Relaxed structures from a DFT study of In on Ga's site in free-standing monolayer GaSe

They can include metastable forms and reference structures, such as a clean host or a free molecule. Learned potentials proposed many of the starting structures, and made any amorphous part.

A slab (Ga71InSe72, charge +2), relaxed in r2SCAN+rVV10:
144
Lattice="22.5035 0 0 -11.2517 19.4886 0 0 0 21" pbc="T T F"
Se -0.003 2.199 8.026
Se -9.349 18.386 8.024
Se 9.358 18.391 8.044
Se 7.509 2.159 8.122
Se 11.26 2.165 8.069
Se 15.005 2.176 8.086
Se 18.768 2.169 8.117
Se -1.872 5.409 8.084
Se 1.868 5.414 8.107
Se 5.627 5.419 8.138
Se 9.39 5.418 8.092
Se 13.129 5.412 8.059
Se 16.881 5.409 8.078
Se -3.74 8.655 8.102
Se 0.006 8.66 8.07
Se 3.75 8.672 8.075
Se 7.507 8.673 8.079
Se 11.249 8.661 8.066
Se 14.997 8.654 8.105
Se -5.622 11.915 8.124
Se -1.865 11.912 8.085
Se 1.876 11.907 8.064
Se 5.629 11.907 8.068
Se 9.382 11.91 8.065
Se 13.117 11.914 8.1
Se -7.505 15.168 8.102
Se -3.746 15.166 8.075
Se -0.003 15.157 8.068
Se 3.748 15.151 8.112
Se 7.515 15.151 8.121
Se 11.257 15.169 8.107
Se -5.627 18.403 8.095
Se -1.87 18.401 8.06
Se 1.869 18.407 8.091
Se 5.632 18.413 8.145
Se 3.733 2.153 8.152
Ga 0.013 0.006 9.106
Ga 11.238 0.005 9.235
Ga 14.983 0.019 9.238
Ga 5.627 3.239 9.244
Ga 9.403 3.251 9.236
Ga 13.125 3.26 9.238
Ga 16.881 3.254 9.249
Ga -0.013 6.509 9.249
Ga 3.732 6.522 9.239
Ga 7.526 6.518 9.235
Ga 11.274 6.505 9.237
Ga 14.999 6.473 9.237
Ga 18.756 6.479 9.241
Ga -1.855 9.745 9.236
Ga 5.627 9.749 9.234
Ga 13.11 9.741 9.236
Ga 16.881 9.732 9.23
Ga 1.871 9.751 9.237
Ga 9.387 9.753 9.238
Ga -3.727 13.01 9.235
Ga 0.016 12.996 9.236
Ga 3.75 12.966 9.236
Ga 7.507 12.965 9.241
Ga 11.235 12.997 9.249
Ga 14.989 13.003 9.238
Ga -5.616 16.236 9.249
Ga -1.869 16.244 9.237
Ga 1.857 16.238 9.235
Ga 5.629 16.226 9.244
Ga -3.737 19.461 9.24
Ga 18.786 0.005 9.262
Ga 1.837 3.249 9.263
Ga -1.851 3.253 9.264
Ga -9.377 16.261 9.264
Ga 9.389 16.257 9.264
Ga -7.515 19.449 9.264
In 0.014 0.006 11.689
Ga 11.238 0.005 11.667
Ga 14.972 0.018 11.675
Ga 5.626 3.238 11.688
Ga -1.852 3.276 11.705
Ga 1.837 3.272 11.706
Ga 9.403 3.252 11.673
Ga 13.124 3.261 11.67
Ga 16.881 3.253 11.682
Ga -0.014 6.516 11.681
Ga 3.737 6.532 11.675
Ga 7.527 6.518 11.674
Ga 11.274 6.505 11.669
Ga 14.998 6.473 11.671
Ga 18.75 6.489 11.673
Ga -1.855 9.748 11.672
Ga 5.627 9.749 11.668
Ga 13.109 9.739 11.672
Ga 16.881 9.732 11.672
Ga 1.871 9.753 11.67
Ga 9.387 9.752 11.671
Ga -3.725 13.008 11.672
Ga 0.016 12.996 11.668
Ga 3.748 12.964 11.671
Ga 7.501 12.955 11.672
Ga 11.235 12.997 11.681
Ga 14.995 12.993 11.675
Ga -9.357 16.249 11.705
Ga -5.609 16.232 11.681
Ga -1.866 16.243 11.67
Ga 1.855 16.237 11.672
Ga 5.622 16.222 11.685
Ga 9.37 16.245 11.705
Ga -7.496 19.437 11.706
Ga -3.726 19.46 11.673
Ga 7.515 19.482 11.707
Se 3.74 2.156 12.797
Se 7.516 2.158 12.794
Se 11.26 2.164 12.836
Se 14.997 2.175 12.829
Se 18.76 2.173 12.831
Se 1.881 5.447 12.828
Se 5.63 5.426 12.778
Se 9.391 5.419 12.815
Se 13.127 5.413 12.849
Se 16.877 5.415 12.839
Se -3.744 8.664 12.806
Se 0.006 8.673 12.845
Se 3.753 8.681 12.833
Se 7.506 8.673 12.827
Se 11.249 8.659 12.841
Se 14.998 8.654 12.8
Se -5.616 11.908 12.784
Se -1.863 11.913 12.821
Se 1.874 11.908 12.843
Se 5.623 11.9 12.839
Se 13.122 11.907 12.817
Se -7.482 15.139 12.833
Se 3.737 15.144 12.802
Se 7.492 15.123 12.813
Se -3.734 15.159 12.839
Se -0.003 15.155 12.838
Se 11.256 15.159 12.842
Se -5.591 18.397 12.84
Se -1.861 18.4 12.848
Se 1.86 18.406 12.816
Se 5.597 18.408 12.789
Se -1.886 5.442 12.851
Se 9.377 11.903 12.851
Se -0.003 2.293 12.973
Se -9.266 18.338 12.976
Se 9.275 18.343 12.955

A slab (Ga71InSe72, charge +2), relaxed in r2SCAN+rVV10:
144
Lattice="22.5035 0 0 -11.2517 19.4886 0 0 0 21" pbc="T T F"
Se 0.006 2.199 8.032
Se -9.353 18.395 8.033
Se 9.35 18.392 8.021
Se 3.737 2.167 8.11
Se 7.495 2.176 8.084
Se 11.244 2.169 8.076
Se 14.995 2.162 8.115
Se -1.867 5.416 8.117
Se 1.874 5.41 8.084
Se 5.619 5.407 8.074
Se 9.376 5.411 8.057
Se 13.116 5.419 8.078
Se 16.873 5.42 8.135
Se -3.75 8.676 8.081
Se -0.003 8.664 8.064
Se 3.735 8.656 8.092
Se 7.502 8.651 8.125
Se 11.259 8.658 8.073
Se 14.998 8.671 8.069
Se -5.628 11.91 8.066
Se -1.876 11.91 8.068
Se 1.864 11.912 8.072
Se 5.614 11.918 8.134
Se 9.387 11.917 8.124
Se 13.13 11.912 8.071
Se -7.511 15.157 8.104
Se -3.752 15.154 8.107
Se 0.002 15.157 8.074
Se 3.744 15.167 8.066
Se 7.502 15.175 8.109
Se 11.252 15.177 8.114
Se -5.635 18.415 8.129
Se -1.874 18.409 8.098
Se 1.872 18.403 8.067
Se 5.626 18.406 8.089
Se 18.768 2.153 8.151
Ga -0.004 0.003 9.107
Ga 7.507 0.018 9.239
Ga 11.262 0.006 9.234
Ga 16.873 3.241 9.243
Ga 5.619 3.25 9.249
Ga 9.373 3.257 9.237
Ga 13.106 3.259 9.235
Ga -3.739 6.523 9.238
Ga 0.019 6.515 9.249
Ga 3.748 6.482 9.241
Ga 7.501 6.458 9.237
Ga 11.235 6.494 9.236
Ga 14.974 6.52 9.235
Ga 5.606 9.73 9.228
Ga 9.398 9.733 9.233
Ga -5.632 9.753 9.234
Ga -1.866 9.752 9.237
Ga 1.854 9.75 9.236
Ga 13.128 9.751 9.237
Ga -3.752 12.972 9.236
Ga -0.011 12.993 9.236
Ga 3.711 13.016 9.235
Ga 7.505 13.01 9.235
Ga 11.282 13.007 9.247
Ga 15.006 12.981 9.24
Ga -5.633 16.234 9.246
Ga -1.865 16.236 9.235
Ga 1.87 16.243 9.237
Ga 5.605 16.243 9.248
Ga 3.74 19.467 9.24
Ga 3.721 0.004 9.263
Ga -1.839 3.247 9.262
Ga 1.86 3.253 9.264
Ga -9.373 16.266 9.263
Ga 9.379 16.272 9.263
Ga 7.514 19.45 9.263
Ga 7.518 0.017 11.675
Ga 11.262 0.006 11.668
In 22.498 0.001 11.689
Ga 5.618 3.25 11.682
Ga 16.875 3.24 11.687
Ga -1.839 3.27 11.706
Ga 1.86 3.274 11.705
Ga 9.374 3.258 11.671
Ga 13.105 3.259 11.672
Ga -3.743 6.533 11.675
Ga 0.02 6.522 11.681
Ga 3.753 6.492 11.673
Ga 7.502 6.458 11.671
Ga 11.236 6.494 11.668
Ga 14.973 6.52 11.672
Ga 5.607 9.73 11.673
Ga 9.399 9.732 11.674
Ga -5.632 9.753 11.667
Ga -1.867 9.755 11.67
Ga 1.855 9.753 11.671
Ga 13.128 9.75 11.67
Ga -7.491 12.972 11.671
Ga -3.75 12.971 11.671
Ga -0.011 12.993 11.669
Ga 3.709 13.015 11.671
Ga 7.498 13 11.676
Ga 11.282 13.007 11.682
Ga -5.626 16.23 11.683
Ga -1.862 16.235 11.672
Ga 1.868 16.242 11.67
Ga 5.598 16.24 11.679
Ga -9.353 16.255 11.704
Ga 9.36 16.26 11.705
Ga 7.495 19.439 11.705
Ga -7.512 19.481 11.706
Ga 3.729 19.467 11.673
Se 3.745 2.171 12.839
Se 7.503 2.175 12.832
Se 11.244 2.168 12.829
Se 14.987 2.161 12.8
Se 18.761 2.157 12.798
Se -1.881 5.45 12.818
Se 5.623 5.414 12.842
Se 9.378 5.412 12.849
Se 13.115 5.42 12.828
Se 16.87 5.427 12.78
Se -3.754 8.685 12.826
Se 3.739 8.665 12.816
Se 7.501 8.652 12.78
Se 11.259 8.656 12.833
Se 14.999 8.672 12.836
Se -5.623 11.903 12.841
Se -1.874 11.911 12.838
Se 1.862 11.913 12.834
Se 5.608 11.91 12.773
Se 9.383 11.91 12.79
Se 13.134 11.905 12.843
Se -7.489 15.129 12.829
Se -3.741 15.148 12.807
Se 7.48 15.146 12.824
Se 0.002 15.155 12.832
Se 3.733 15.161 12.847
Se 11.252 15.167 12.833
Se -5.6 18.409 12.806
Se -1.864 18.408 12.81
Se 1.862 18.402 12.84
Se 5.59 18.401 12.844
Se 1.888 5.443 12.851
Se -0.003 8.677 12.85
Se 0.006 2.293 12.967
Se -9.271 18.346 12.967
Se 9.267 18.343 12.979

A slab (Ga71InSe72, charge +1, net moment 1 μB), relaxed in r2SCAN+rVV10:
144
Lattice="22.5035 0 0 -11.2517 19.4886 0 0 0 21" pbc="T T F"
Se 0.006 2.196 8.047
Se -9.345 18.39 8.03
Se 9.347 18.385 8.029
Se 3.743 2.163 8.115
Se 7.497 2.17 8.085
Se 11.247 2.166 8.08
Se 14.998 2.163 8.111
Se 18.765 2.156 8.146
Se -1.87 5.414 8.123
Se 1.879 5.409 8.101
Se 5.626 5.407 8.087
Se 9.376 5.411 8.079
Se 13.121 5.415 8.082
Se 16.875 5.416 8.116
Se -3.749 8.669 8.077
Se 0 8.664 8.085
Se 3.748 8.66 8.089
Se 7.502 8.658 8.097
Se 11.252 8.66 8.08
Se 15 8.664 8.072
Se -5.624 11.906 8.08
Se -1.872 11.909 8.075
Se 1.874 11.911 8.081
Se 5.623 11.912 8.088
Se 9.378 11.912 8.096
Se 13.123 11.909 8.092
Se -7.507 15.157 8.123
Se -3.748 15.155 8.106
Se 0.003 15.156 8.081
Se 3.751 15.158 8.077
Se 7.504 15.159 8.098
Se 11.25 15.167 8.119
Se -5.627 18.414 8.118
Se -1.873 18.408 8.087
Se 1.872 18.401 8.076
Se 5.626 18.402 8.103
Ga 11.25 19.48 9.104
Ga 7.513 0.012 9.247
Ga 11.256 0.002 9.24
Ga 9.374 3.251 9.245
Ga 13.11 3.255 9.243
Ga -3.75 6.517 9.245
Ga 3.758 6.496 9.247
Ga 7.503 6.486 9.244
Ga 11.244 6.497 9.243
Ga 14.984 6.509 9.242
Ga -1.874 9.75 9.242
Ga 1.873 9.75 9.242
Ga 5.623 9.746 9.238
Ga 9.383 9.742 9.242
Ga 13.126 9.738 9.242
Ga 16.874 9.741 9.239
Ga -3.745 12.978 9.241
Ga -0.001 12.991 9.241
Ga 3.745 12.997 9.241
Ga 7.498 12.991 9.245
Ga 15.006 12.975 9.245
Ga -1.863 16.243 9.242
Ga 1.878 16.237 9.242
Ga 3.739 19.473 9.245
Ga -1.847 3.246 9.272
Ga 1.868 3.248 9.272
Ga 5.627 3.248 9.257
Ga 16.872 3.247 9.251
Ga 0.016 6.51 9.256
Ga 11.252 12.991 9.254
Ga -5.621 16.242 9.252
Ga 5.619 16.229 9.254
Ga -9.381 16.264 9.264
Ga 9.368 16.255 9.265
Ga -7.519 19.484 9.265
Ga 7.512 19.457 9.265
Ga 7.524 0.012 11.679
Ga 11.256 0.002 11.672
In 22.5 0.002 11.685
Ga 5.628 3.248 11.688
Ga 16.873 3.246 11.688
Ga -1.844 3.267 11.715
Ga 1.865 3.268 11.712
Ga 9.374 3.251 11.677
Ga 13.11 3.256 11.676
Ga -3.754 6.527 11.679
Ga 0.014 6.516 11.688
Ga 3.764 6.506 11.678
Ga 7.504 6.486 11.677
Ga 11.245 6.497 11.674
Ga 14.982 6.509 11.675
Ga 5.623 9.746 11.672
Ga 9.384 9.741 11.676
Ga 13.125 9.737 11.674
Ga 16.874 9.741 11.67
Ga -1.874 9.752 11.675
Ga 1.874 9.752 11.676
Ga -3.744 12.977 11.675
Ga -0.001 12.992 11.673
Ga 3.743 12.996 11.675
Ga 7.492 12.983 11.676
Ga 11.252 12.995 11.686
Ga 15.011 12.966 11.677
Ga -9.362 16.247 11.705
Ga -5.615 16.237 11.687
Ga -1.86 16.242 11.676
Ga 1.876 16.236 11.675
Ga 5.613 16.225 11.685
Ga 9.348 16.241 11.705
Ga 7.491 19.444 11.705
Ga -7.497 19.475 11.706
Ga 3.729 19.472 11.677
Se 3.75 2.167 12.846
Se 7.505 2.169 12.845
Se 11.248 2.165 12.836
Se 14.991 2.161 12.815
Se 18.758 2.158 12.809
Se -1.885 5.448 12.827
Se 1.893 5.442 12.845
Se 5.629 5.415 12.842
Se 9.378 5.413 12.841
Se 13.12 5.417 12.836
Se 16.872 5.424 12.809
Se -3.754 8.678 12.84
Se 0 8.677 12.841
Se 3.752 8.67 12.828
Se 7.502 8.66 12.818
Se 11.253 8.659 12.837
Se 15.001 8.665 12.84
Se -5.619 11.898 12.836
Se -1.871 11.91 12.841
Se 1.873 11.913 12.835
Se 5.618 11.905 12.827
Se 9.374 11.907 12.828
Se 13.127 11.902 12.832
Se -7.486 15.13 12.821
Se -3.738 15.149 12.818
Se 7.483 15.131 12.844
Se 0.003 15.154 12.835
Se 3.741 15.152 12.847
Se 11.249 15.162 12.837
Se -5.594 18.408 12.826
Se -1.863 18.406 12.832
Se 1.863 18.4 12.84
Se 5.592 18.396 12.84
Se 0.007 2.291 12.971
Se -9.268 18.344 12.96
Se 9.268 18.338 12.965

A slab (Ga71InSe72), relaxed in r2SCAN+rVV10:
144
Lattice="22.5035 0 0 -11.2517 19.4886 0 0 0 21" pbc="T T F"
Se 0.001 2.2 8.043
Se -9.345 18.389 8.038
Se 9.347 18.39 8.039
Se 3.743 2.16 8.118
Se 7.498 2.167 8.083
Se 11.252 2.166 8.081
Se 15.006 2.167 8.082
Se 18.762 2.161 8.115
Se -1.876 5.412 8.1
Se 1.877 5.412 8.1
Se 5.626 5.41 8.082
Se 9.377 5.413 8.079
Se 13.127 5.413 8.079
Se 16.878 5.41 8.08
Se -3.75 8.662 8.075
Se 0.001 8.661 8.08
Se 3.751 8.662 8.075
Se 7.502 8.66 8.079
Se 11.252 8.661 8.079
Se 15.002 8.661 8.079
Se -5.625 11.91 8.076
Se -1.875 11.91 8.078
Se 1.876 11.91 8.078
Se 5.626 11.909 8.074
Se 9.38 11.911 8.08
Se 13.125 11.912 8.081
Se -7.504 15.158 8.1
Se -3.751 15.159 8.082
Se 0 15.159 8.079
Se 3.752 15.158 8.081
Se 7.504 15.158 8.1
Se 11.253 15.166 8.117
Se -5.627 18.409 8.102
Se -1.875 18.406 8.077
Se 1.875 18.406 8.076
Se 5.627 18.409 8.099
Ga 0 0.002 9.109
Ga 7.509 0.003 9.245
Ga 11.252 -0.001 9.237
Ga 14.995 0.003 9.243
Ga 9.376 3.249 9.241
Ga 13.128 3.248 9.24
Ga 3.758 6.502 9.243
Ga 7.502 6.495 9.24
Ga 11.252 6.496 9.238
Ga 15.003 6.495 9.238
Ga 18.746 6.501 9.243
Ga -5.625 9.745 9.235
Ga -1.876 9.745 9.238
Ga 1.877 9.744 9.238
Ga 5.626 9.745 9.235
Ga 9.378 9.745 9.239
Ga 13.126 9.745 9.238
Ga -3.751 12.992 9.239
Ga 0 12.993 9.237
Ga 3.752 12.991 9.238
Ga 7.5 12.984 9.242
Ga 15.003 12.984 9.243
Ga -1.875 16.242 9.239
Ga 1.875 16.242 9.239
Ga -1.863 3.249 9.269
Ga 1.863 3.249 9.267
Ga 5.63 3.25 9.253
Ga 16.875 3.25 9.251
Ga 0 6.502 9.251
Ga 11.252 12.987 9.252
Ga -5.621 16.238 9.251
Ga 5.622 16.239 9.251
Ga -9.371 16.255 9.264
Ga 9.372 16.254 9.263
Ga -7.511 19.477 9.266
Ga 7.509 19.479 9.263
Ga 7.521 0.003 11.674
Ga 11.252 0 11.668
Ga 14.985 0.002 11.673
Ga 9.377 3.249 11.673
Ga 13.129 3.249 11.671
Ga 16.876 3.25 11.681
Ga -1.86 3.266 11.708
Ga 1.861 3.268 11.706
Ga 5.629 3.25 11.683
Ga -0.001 6.509 11.681
Ga 3.763 6.511 11.672
Ga 7.503 6.495 11.671
Ga 11.252 6.496 11.67
Ga 15.002 6.495 11.67
Ga 18.742 6.51 11.672
Ga -5.625 9.744 11.667
Ga -1.876 9.747 11.67
Ga 1.877 9.747 11.67
Ga 5.626 9.744 11.666
Ga 9.378 9.744 11.671
Ga 13.126 9.743 11.67
Ga -3.749 12.99 11.671
Ga 0 12.993 11.668
Ga 3.75 12.99 11.67
Ga 7.494 12.974 11.672
Ga 11.252 12.989 11.682
Ga 15.01 12.974 11.673
Ga -9.351 16.238 11.704
Ga -5.616 16.234 11.682
Ga -1.872 16.241 11.672
Ga 1.873 16.24 11.671
Ga 5.617 16.235 11.681
Ga 9.352 16.24 11.702
In -11.246 19.485 11.688
Ga -7.488 19.468 11.705
Ga 7.49 19.466 11.702
Se 3.75 2.166 12.836
Se 7.506 2.166 12.839
Se 11.253 2.165 12.828
Se 14.999 2.166 12.837
Se 18.754 2.165 12.834
Se -1.89 5.444 12.837
Se 1.891 5.445 12.836
Se 5.629 5.418 12.838
Se 9.378 5.415 12.831
Se 13.126 5.414 12.83
Se 16.875 5.418 12.836
Se -3.753 8.671 12.833
Se 0 8.674 12.835
Se 3.755 8.672 12.833
Se 7.501 8.662 12.827
Se 11.252 8.66 12.83
Se 15.003 8.661 12.827
Se -5.619 11.901 12.833
Se -1.874 11.911 12.829
Se 1.874 11.911 12.828
Se 5.62 11.901 12.833
Se 9.375 11.905 12.837
Se 13.129 11.905 12.837
Se -7.482 15.128 12.838
Se 7.483 15.128 12.836
Se -3.741 15.152 12.836
Se 0 15.156 12.829
Se 3.742 15.152 12.835
Se 11.252 15.159 12.835
Se -5.592 18.403 12.837
Se -1.865 18.404 12.835
Se 1.867 18.404 12.834
Se 5.593 18.403 12.838
Se 0.001 2.293 12.962
Se -9.262 18.338 12.962
Se 9.265 18.34 12.956

A slab (Ga71InSe72), relaxed in HSE06:
144
Lattice="22.6561 0 0 -11.328 19.6207 0 0 0 21" pbc="T T F"
Se 0.001 2.211 8.039
Se -9.412 18.515 8.04
Se 9.413 18.515 8.038
Se 3.77 2.175 8.112
Se 7.55 2.181 8.081
Se 11.328 2.181 8.078
Se 15.106 2.181 8.077
Se 18.887 2.176 8.108
Se -1.889 5.448 8.092
Se 1.89 5.447 8.093
Se 5.665 5.446 8.079
Se 9.441 5.45 8.077
Se 16.992 5.448 8.076
Se 13.216 5.45 8.076
Se -3.776 8.721 8.072
Se 0.001 8.72 8.076
Se 3.777 8.72 8.072
Se 7.554 8.719 8.077
Se 11.329 8.72 8.076
Se 15.104 8.72 8.077
Se -5.663 11.991 8.074
Se -1.888 11.991 8.076
Se 1.888 11.99 8.075
Se 5.664 11.99 8.072
Se 9.443 11.991 8.077
Se 13.214 11.992 8.078
Se -7.554 15.261 8.096
Se -3.776 15.261 8.08
Se 0 15.261 8.077
Se 3.776 15.261 8.077
Se 7.555 15.26 8.093
Se 11.329 15.269 8.11
Se -5.665 18.533 8.097
Se -1.888 18.53 8.075
Se 1.887 18.53 8.074
Se 5.665 18.533 8.092
Ga 0 -0.001 9.108
Ga 7.559 0.003 9.236
Ga 11.328 -0.001 9.228
Ga 15.097 0.003 9.232
Ga 5.668 3.272 9.243
Ga 9.439 3.271 9.232
Ga 13.217 3.271 9.23
Ga 16.988 3.272 9.239
Ga 0.001 6.545 9.237
Ga 3.783 6.544 9.232
Ga 7.553 6.539 9.231
Ga 11.328 6.54 9.23
Ga 15.104 6.54 9.229
Ga 18.875 6.545 9.231
Ga -5.663 9.811 9.227
Ga -1.888 9.81 9.228
Ga 1.89 9.81 9.228
Ga 5.664 9.81 9.226
Ga 9.442 9.81 9.23
Ga 13.215 9.811 9.23
Ga -3.776 13.08 9.23
Ga 0 13.08 9.228
Ga 3.777 13.079 9.228
Ga 7.552 13.073 9.231
Ga 11.329 13.076 9.24
Ga 15.105 13.073 9.234
Ga -5.66 16.348 9.242
Ga 5.66 16.348 9.238
Ga -1.888 16.351 9.231
Ga 1.888 16.351 9.229
Ga 7.559 19.611 9.25
Ga -1.875 3.269 9.25
Ga 1.876 3.269 9.252
Ga -9.435 16.362 9.253
Ga 9.435 16.362 9.25
Ga -7.56 19.61 9.255
In 0.001 0.001 11.708
Ga 7.57 0.002 11.69
Ga 11.328 -0.001 11.685
Ga 15.086 0.002 11.686
Ga -1.877 3.294 11.714
Ga 1.878 3.292 11.715
Ga 5.668 3.272 11.697
Ga 9.44 3.271 11.689
Ga 13.216 3.271 11.687
Ga 16.988 3.273 11.694
Ga 7.554 6.539 11.687
Ga 11.328 6.54 11.686
Ga 15.103 6.54 11.686
Ga -3.787 6.555 11.685
Ga 0.001 6.553 11.692
Ga 3.788 6.554 11.686
Ga -5.663 9.811 11.683
Ga -1.889 9.813 11.684
Ga 1.89 9.813 11.684
Ga 5.664 9.81 11.682
Ga 9.442 9.809 11.686
Ga 13.215 9.81 11.686
Ga -3.774 13.078 11.687
Ga 0 13.08 11.684
Ga 3.775 13.078 11.684
Ga 7.546 13.063 11.686
Ga 11.329 13.076 11.695
Ga 15.111 13.064 11.688
Ga -9.415 16.349 11.716
Ga -5.653 16.344 11.697
Ga 5.653 16.344 11.693
Ga 9.415 16.348 11.714
Ga -1.885 16.35 11.688
Ga 1.885 16.35 11.686
Ga -7.538 19.6 11.718
Ga 7.537 19.6 11.713
Se 3.775 2.18 12.842
Se 7.557 2.181 12.847
Se 11.329 2.18 12.838
Se 15.1 2.181 12.844
Se 18.88 2.18 12.838
Se -1.901 5.481 12.842
Se 1.902 5.481 12.843
Se 5.667 5.454 12.845
Se 9.442 5.451 12.841
Se 13.215 5.451 12.839
Se 16.99 5.454 12.843
Se -3.779 8.729 12.841
Se 0.001 8.732 12.842
Se 3.78 8.729 12.841
Se 7.552 8.72 12.836
Se 11.329 8.719 12.839
Se 15.105 8.721 12.836
Se -5.658 11.983 12.842
Se -1.886 11.991 12.838
Se 1.887 11.991 12.837
Se 5.659 11.983 12.841
Se 9.438 11.986 12.844
Se 13.218 11.986 12.845
Se -7.533 15.233 12.846
Se 7.533 15.233 12.842
Se -3.766 15.255 12.845
Se 0.001 15.259 12.839
Se 3.767 15.254 12.842
Se 11.328 15.261 12.84
Se -5.631 18.528 12.847
Se -1.878 18.529 12.844
Se 1.879 18.529 12.842
Se 5.631 18.527 12.843
Se 0 2.311 12.959
Se -9.328 18.466 12.962
Se 9.327 18.465 12.957

A slab (Ga71InSe72, charge -1, net moment 1 μB), relaxed in r2SCAN+rVV10:
144
Lattice="22.5035 0 0 -11.2517 19.4886 0 0 0 21" pbc="T T F"
Se 9.253 18.334 7.898
Se -0.004 2.2 8.034
Se -9.348 18.385 8.036
Se 7.482 2.164 8.134
Se 11.239 2.164 8.112
Se 14.997 2.167 8.09
Se 18.766 2.172 8.123
Se -1.873 5.412 8.136
Se 5.615 5.398 8.134
Se 9.365 5.407 8.116
Se 13.12 5.412 8.1
Se 16.875 5.413 8.089
Se 3.746 8.649 8.115
Se -3.746 8.665 8.091
Se 0.003 8.655 8.114
Se 7.494 8.652 8.113
Se 11.247 8.657 8.101
Se 15.002 8.661 8.097
Se -5.621 11.912 8.092
Se -1.876 11.909 8.105
Se 1.873 11.903 8.106
Se 5.618 11.897 8.096
Se 9.375 11.905 8.091
Se 13.125 11.907 8.09
Se 7.49 15.137 8.082
Se -7.5 15.16 8.136
Se -3.755 15.163 8.114
Se -0.007 15.159 8.105
Se 3.74 15.152 8.089
Se 11.264 15.165 8.123
Se -1.889 18.409 8.114
Se 1.86 18.406 8.096
Se 5.603 18.406 8.082
Se 3.727 2.152 8.196
Se 1.872 5.385 8.16
Se -5.655 18.418 8.161
Ga 11.168 19.44 9.08
Ga 5.623 16.239 9.236
Ga 9.357 16.274 9.22
Ga 3.742 19.487 9.249
Ga 7.521 19.455 9.219
Ga -1.84 3.23 9.287
Ga 1.818 3.177 9.35
Ga 5.611 3.24 9.316
Ga 9.363 3.242 9.279
Ga 13.126 3.243 9.258
Ga 16.876 3.247 9.253
Ga 0.009 6.492 9.291
Ga 3.737 6.486 9.291
Ga 7.489 6.488 9.279
Ga 11.245 6.492 9.262
Ga 15.003 6.492 9.253
Ga 18.746 6.5 9.259
Ga -5.62 9.747 9.251
Ga -1.874 9.741 9.263
Ga 1.875 9.738 9.271
Ga 5.617 9.74 9.267
Ga 9.371 9.746 9.259
Ga 13.124 9.747 9.253
Ga -3.752 12.995 9.262
Ga 0 12.992 9.262
Ga 3.75 12.991 9.256
Ga 7.495 12.986 9.25
Ga 11.25 12.992 9.255
Ga 15.003 12.984 9.259
Ga -1.881 16.244 9.27
Ga 1.873 16.241 9.255
Ga -9.374 16.279 9.287
Ga -5.626 16.251 9.29
Ga -3.767 19.482 9.291
Ga -0.008 19.483 9.266
Ga -7.593 19.476 9.352
In 0.284 0.165 11.632
Ga 15.015 0.004 11.678
Ga 5.612 3.241 11.745
Ga 9.37 3.243 11.71
Ga 13.131 3.244 11.69
Ga 16.881 3.249 11.681
Ga -1.842 3.268 11.734
Ga -3.76 6.52 11.686
Ga 0.009 6.507 11.721
Ga 3.749 6.511 11.72
Ga 7.494 6.492 11.711
Ga 11.25 6.495 11.693
Ga 15.005 6.493 11.684
Ga -5.619 9.748 11.682
Ga -1.873 9.748 11.694
Ga 1.879 9.749 11.704
Ga 9.375 9.75 11.69
Ga 13.126 9.748 11.684
Ga 5.627 9.756 11.697
Ga -7.485 12.972 11.687
Ga -3.745 12.992 11.694
Ga 0.008 12.997 11.693
Ga 3.759 13 11.687
Ga 7.51 13.001 11.679
Ga 11.254 12.995 11.682
Ga -5.611 16.241 11.721
Ga -1.869 16.241 11.703
Ga 1.886 16.244 11.687
Ga 5.638 16.247 11.668
Ga -9.343 16.258 11.734
Ga 9.389 16.314 11.662
Ga -3.738 19.48 11.72
Ga 0.012 19.484 11.696
Ga 7.571 19.462 11.661
Ga 1.823 3.221 11.78
Ga -7.545 19.455 11.782
Se 15.006 2.167 12.846
Se 18.751 2.155 12.813
Se 13.129 5.413 12.846
Se 16.875 5.416 12.846
Se 11.252 8.663 12.846
Se 15.004 8.662 12.837
Se 5.636 11.925 12.849
Se 9.38 11.913 12.847
Se 13.128 11.906 12.846
Se 3.764 15.166 12.839
Se 7.519 15.171 12.811
Se 11.242 15.161 12.815
Se 1.893 18.407 12.848
Se 5.646 18.415 12.811
Se 3.742 2.16 12.905
Se 7.508 2.161 12.884
Se 11.258 2.164 12.854
Se 5.626 5.422 12.884
Se 9.38 5.415 12.862
Se -1.903 5.456 12.853
Se 1.889 5.46 12.89
Se -3.756 8.677 12.854
Se -0.001 8.683 12.866
Se 3.76 8.686 12.869
Se 7.503 8.668 12.855
Se -5.615 11.897 12.853
Se -1.868 11.913 12.85
Se 1.885 11.921 12.852
Se -7.477 15.113 12.854
Se -3.732 15.146 12.866
Se 0.014 15.16 12.851
Se -5.575 18.392 12.891
Se -1.849 18.401 12.869
Se 9.4 18.419 12.867
Se -0.049 2.367 13.102
Se -9.226 18.264 13.099
